Relaxed structures from a DFT study of the gas-phase reaction Hf(CH3)2Cp2 + SiH(NH2)3 → HfH(CH3)Cp2 + Si(CH3)(NH2)3; second reactant: a molecular model of a hydride on nitride, surface modeled: silicon nitride

They can include metastable forms and fragments. Learned potentials proposed many of the starting structures.

The products' complex (12 C, 23 H, 1 Hf, 3 N and 1 Si atoms, singlet), relaxed in ωB97X-D3(BJ):
40
pbc="F F F"
Hf 0.359 -0.807 0.41
C 1.972 0.887 0.347
H 1.549 1.906 0.387
H 2.6 0.847 -0.565
H 2.675 0.812 1.198
C -0.846 3.202 -0.473
H -0.607 2.836 0.534
H -1.667 3.932 -0.392
H 0.043 3.734 -0.85
C 1.844 -1.989 -1.259
H 2.125 -1.473 -2.177
C 0.714 -2.824 -1.078
H -0.038 -3.067 -1.826
C 0.717 -3.272 0.265
H -0.033 -3.92 0.717
C 1.873 -2.743 0.902
H 2.171 -2.914 1.936
C 2.566 -1.951 -0.036
H 3.483 -1.396 0.146
C -1.609 -0.963 2.001
H -2.52 -1.456 1.669
C -0.513 -1.58 2.636
H -0.434 -2.637 2.887
C 0.474 -0.585 2.886
H 1.44 -0.736 3.367
C -0.042 0.656 2.437
H 0.472 1.613 2.495
C -1.312 0.423 1.865
H -1.967 1.164 1.409
N -2.722 0.902 -1.314
H -2.622 -0.004 -0.876
H -3.664 1.226 -1.44
Si -1.333 1.826 -1.628
H -1.222 -1.252 -0.511
N -1.533 2.577 -3.156
H -1.056 3.424 -3.416
H -1.936 2.099 -3.945
N -0.043 0.601 -1.551
H 0.863 1.014 -1.748
H -0.224 -0.113 -2.25
